Relaxed structures: GaAs0.125Sb0.875/Al0.25Ga0.75As0.5Sb0.5 on InP(001)

Each layer is strained to the substrate's lattice, and an alloy is one quasirandom cell.

A superlattice of the two layers (Al6As14Ga42Sb34), relaxed in r2SCAN:
96
Lattice="8.3226 0 0 0 8.3226 0 0 0 36.2608" pbc="T T T"
Ga 4.183 4.253 0.732
Ga 8.301 4.131 0.85
Ga 4.076 8.256 0.862
Ga 0.114 0.02 0.981
Sb 2.121 4.161 2.331
As 2.134 0.009 2.393
Sb 6.217 0.009 2.386
Sb 6.201 4.152 2.38
Ga 2.092 6.325 3.81
Ga 2.196 2.01 3.87
Ga 6.243 6.243 3.912
Ga 6.122 2.077 3.972
Sb 0.019 2.072 5.38
As 4.138 2.066 5.422
Sb 0.029 6.254 5.415
Sb 4.142 6.252 5.422
Ga 4.159 0.093 6.902
Ga 4.147 4.065 6.884
Ga 0.004 0.012 6.968
Ga 0.016 4.152 6.956
Sb 2.096 0.018 8.502
Sb 6.228 0.018 8.499
Sb 2.099 4.144 8.502
Sb 6.228 4.145 8.501
Ga 2.081 2.082 10.072
Ga 6.245 2.069 10.095
Ga 2.096 6.242 10.051
Ga 6.231 6.256 10.074
Sb 0.019 2.067 11.644
Sb 4.146 2.067 11.641
Sb 0.019 6.26 11.647
Sb 4.146 6.261 11.648
Ga 4.074 0.008 13.246
Ga 0.01 4.148 13.191
Ga 4.149 4.159 13.174
Ga 0.097 0.02 13.263
As 2.098 0.031 14.723
Sb 6.235 0.022 14.729
Sb 6.227 4.133 14.73
Sb 2.092 4.144 14.762
Ga 6.241 6.239 16.234
Ga 2.086 6.364 16.165
Ga 2.154 1.971 16.278
Ga 6.158 2.075 16.341
As 4.15 2.031 17.764
Sb 0.003 2.051 17.819
Sb 0.014 6.292 17.758
Sb 4.148 6.267 17.755
Ga 4.132 4.056 19.172
Ga 4.216 0.078 19.285
Ga 0.033 4.2 19.296
Al 8.214 8.303 19.431
Sb 2.124 4.162 20.844
Sb 6.204 4.167 20.772
As 6.176 8.31 20.793
Sb 2.11 0.001 20.86
Al 6.229 1.961 22.233
Ga 6.133 6.338 22.291
Ga 2.08 2.086 22.404
Ga 2.205 6.242 22.435
As 4.212 6.282 23.845
Sb 8.29 6.271 23.829
Sb 8.272 2.047 23.885
Sb 4.202 2.061 23.887
Ga 4.268 4.287 25.278
Ga 8.199 4.178 25.381
Ga 4.171 8.216 25.379
Ga 8.32 8.302 25.478
Sb 2.107 4.192 26.782
As 6.197 4.2 26.797
As 2.116 8.278 26.798
As 6.212 8.288 26.798
Al 6.137 2.079 28.104
Al 2.202 1.963 28.214
Ga 6.231 6.249 28.202
Ga 2.087 6.332 28.297
As 4.209 2.044 29.623
Sb 8.292 2.061 29.631
As 4.193 6.267 29.616
As 8.285 6.281 29.606
Ga 4.18 4.169 30.942
Ga 8.31 4.292 31.032
Ga 4.259 8.302 31.038
Al 8.193 8.2 31.13
Sb 2.113 4.212 32.535
Sb 2.104 8.274 32.539
Sb 6.215 4.2 32.585
As 6.202 8.259 32.566
Al 6.241 1.942 33.972
Ga 2.079 2.081 34.019
Ga 6.137 6.345 34.133
Ga 2.195 6.247 34.174
Sb 0.003 2.032 35.577
Sb 4.159 2.053 35.565
Sb 0.006 6.278 35.633
As 4.164 6.291 35.624
